Relaxed crystal structures

YIrO5 (C2/c), relaxed in r2SCAN:
{"group": "C2/c", "cell": {"a": 8.935, "b": 6.467, "c": 7.369, "beta": 114.21}, "sites": [["Y", "4e", 0, 0.4595, 0.25], ["Ir", "4a", 0, 0, 0], ["O", "4e", 0, 0.1008, 0.25], ["O", "8f", 0.0141, 0.2964, 0.9686], ["O", "8f", 0.2168, 0.0178, 0.6125]]}

BaIr3O6 (C2/m), relaxed in r2SCAN:
{"group": "C2/m", "cell": {"a": 5.486, "b": 9.494, "c": 6.138, "beta": 107.19}, "sites": [["Ba", "2c", 0, 0, 0.5], ["Ir", "2b", 0, 0.5, 0], ["Ir", "4g", 0, 0.1672, 0], ["O", "4i", 0.2208, 0, 0.1573], ["O", "8j", 0.2187, 0.3324, 0.1603]]}

LiIr2O4 (P2/m), relaxed in r2SCAN:
{"group": "P2/m", "cell": {"a": 5.439, "b": 3.122, "c": 5.072, "beta": 113.62}, "sites": [["Li", "1c", 0, 0, 0.5], ["Ir", "1b", 0, 0.5, 0], ["Ir", "1d", 0.5, 0, 0], ["O", "2m", 0.2403, 0, 0.1948], ["O", "2n", 0.7474, 0.5, 0.212]]}

YNb2O6 (Pmc21), relaxed in r2SCAN:
{"group": "Pmc2_1", "cell": {"a": 7.995, "b": 5.327, "c": 5.5}, "sites": [["Y", "2a", 0, 0.7411, 0.04], ["Nb", "4c", 0.267, 0.2449, -0.0146], ["O", "2a", 0, 0.8473, 0.4475], ["O", "2b", 0.5, 0.6854, 0.4978], ["O", "4c", 0.1813, 0.4588, 0.2678], ["O", "4c", 0.2686, 0.0626, 0.6685]]}

Ca3YO4 (P4/mmm), relaxed in r2SCAN:
{"group": "P4/mmm", "cell": {"a": 3.383, "c": 9.59}, "sites": [["Y", "1a", 0, 0, 0], ["Ca", "2h", 0.5, 0.5, 0.252], ["Ca", "1b", 0, 0, 0.5], ["O", "1c", 0.5, 0.5, 0], ["O", "2g", 0, 0, 0.2467], ["O", "1d", 0.5, 0.5, 0.5]]}

Ca4YO5 (I4/mmm), relaxed in r2SCAN:
{"group": "I4/mmm", "cell": {"a": 3.384, "c": 23.973}, "sites": [["Y", "2a", 0, 0, 0], ["Ca", "4e", 0, 0, 0.3991], ["Ca", "4e", 0, 0, 0.2002], ["O", "2b", 0, 0, 0.5], ["O", "4e", 0, 0, 0.0985], ["O", "4e", 0, 0, 0.2999]]}

IrVO4 (Cmmm), relaxed in r2SCAN:
{"group": "Cmmm", "cell": {"a": 6.351, "b": 6.35, "c": 3.046}, "sites": [["Ir", "2a", 0, 0, 0], ["V", "2c", 0.5, 0, 0.5], ["O", "4g", 0.3092, 0, 0], ["O", "4j", 0, 0.1996, 0.5]]}

La2YO4 (R-3m), relaxed in r2SCAN:
{"group": "R-3m", "cell": {"a": 3.761, "c": 27.307}, "sites": [["Y", "3a", 0, 0, 0], ["La", "6c", 0, 0, 0.227], ["O", "6c", 0, 0, 0.1346], ["O", "6c", 0, 0, 0.3765]]}

LaY2O4 (R-3m), relaxed in r2SCAN:
{"group": "R-3m", "cell": {"a": 3.633, "c": 26.954}, "sites": [["La", "3a", 0, 0, 0], ["Y", "6c", 0, 0, 0.2217], ["O", "6c", 0, 0, 0.1348], ["O", "6c", 0, 0, 0.3906]]}

SrIr3O6 (C2/m), relaxed in HSE06:
{"group": "C2/m", "cell": {"a": 5.436, "b": 9.396, "c": 5.823, "beta": 108.46}, "sites": [["Sr", "2c", 0, 0, 0.5], ["Ir", "2b", 0, 0.5, 0], ["Ir", "4g", 0, 0.1677, 0], ["O", "4i", 0.2217, 0, 0.1671], ["O", "8j", 0.226, 0.3334, 0.1715]]}

GeIrO4 (Cmmm), relaxed in HSE06:
{"group": "Cmmm", "cell": {"a": 6.293, "b": 6.296, "c": 3.021}, "sites": [["Ir", "2a", 0, 0, 0], ["Ge", "2c", 0.5, 0, 0.5], ["O", "4g", 0.311, 0, 0], ["O", "4j", 0, 0.2037, 0.5]]}

AlIrO4 (Cmmm), relaxed in HSE06:
{"group": "Cmmm", "cell": {"a": 6.2, "b": 6.286, "c": 3.008}, "sites": [["Ir", "2a", 0, 0, 0], ["Al", "2c", 0.5, 0, 0.5], ["O", "4g", 0.3075, 0, 0], ["O", "4j", 0, 0.1972, 0.5]]}

BaIr3O6 (Cmcm), relaxed in r2SCAN:
{"group": "Cmcm", "cell": {"a": 9.49, "b": 5.484, "c": 11.735}, "sites": [["Ba", "4c", 0, 0.6659, 0.25], ["Ir", "4a", 0, 0, 0], ["Ir", "8e", 0.3328, 0, 0], ["O", "8f", 0, 0.3315, 0.0787], ["O", "16h", 0.3325, 0.3341, 0.0802]]}

Ir2SiO6 (Cmmm), relaxed in HSE06:
{"group": "Cmmm", "cell": {"a": 6.286, "b": 18.5, "c": 2.995}, "sites": [["Ir", "2a", 0, 0, 0], ["Ir", "2c", 0.5, 0, 0.5], ["Ir", "4i", 0, 0.3296, 0], ["Si", "4j", 0, 0.1659, 0.5], ["O", "4g", 0.3017, 0, 0], ["O", "8p", 0.3196, 0.3326, 0], ["O", "4j", 0, 0.0716, 0.5], ["O", "4j", 0, 0.2605, 0.5], ["O", "4j", 0, 0.3967, 0.5]]}

Ca5Y2O7 (I4/mmm), relaxed in HSE06:
{"group": "I4/mmm", "cell": {"a": 3.379, "c": 33.655}, "sites": [["Ca", "2a", 0, 0, 0], ["Ca", "4e", 0, 0, 0.4285], ["Ca", "4e", 0, 0, 0.1426], ["Y", "4e", 0, 0, 0.2838], ["O", "2b", 0, 0, 0.5], ["O", "4e", 0, 0, 0.0713], ["O", "4e", 0, 0, 0.3564], ["O", "4e", 0, 0, 0.2115]]}

Ca5Y2O7 (I4/mmm), relaxed in r2SCAN:
{"group": "I4/mmm", "cell": {"a": 3.384, "c": 33.623}, "sites": [["Ca", "2a", 0, 0, 0], ["Ca", "4e", 0, 0, 0.4286], ["Ca", "4e", 0, 0, 0.1423], ["Y", "4e", 0, 0, 0.2841], ["O", "2b", 0, 0, 0.5], ["O", "4e", 0, 0, 0.0712], ["O", "4e", 0, 0, 0.3565], ["O", "4e", 0, 0, 0.2114]]}

CaYO2 (P4/nmm), relaxed in r2SCAN:
{"group": "P4/nmm", "origin": 2, "cell": {"a": 3.38, "c": 9.617}, "sites": [["Y", "2c", 0.25, 0.25, 0.1193], ["Ca", "2c", 0.25, 0.25, 0.6232], ["O", "2c", 0.25, 0.25, 0.372], ["O", "2c", 0.25, 0.25, 0.8649]]}

CaYO2 (P4/mmm), relaxed in r2SCAN:
{"group": "P4/mmm", "cell": {"a": 3.387, "c": 14.378}, "sites": [["Y", "1a", 0, 0, 0], ["Y", "2h", 0.5, 0.5, 0.1637], ["Ca", "2g", 0, 0, 0.3349], ["Ca", "1d", 0.5, 0.5, 0.5], ["O", "1c", 0.5, 0.5, 0], ["O", "2g", 0, 0, 0.1715], ["O", "2h", 0.5, 0.5, 0.3306], ["O", "1b", 0, 0, 0.5]]}

CaYO2 (R-3m), relaxed in r2SCAN:
{"group": "R-3m", "cell": {"a": 3.62, "c": 35.322}, "sites": [["Y", "6c", 0, 0, 0.3754], ["Ca", "6c", 0, 0, 0.2118], ["O", "6c", 0, 0, 0.3089], ["O", "6c", 0, 0, 0.0843]]}
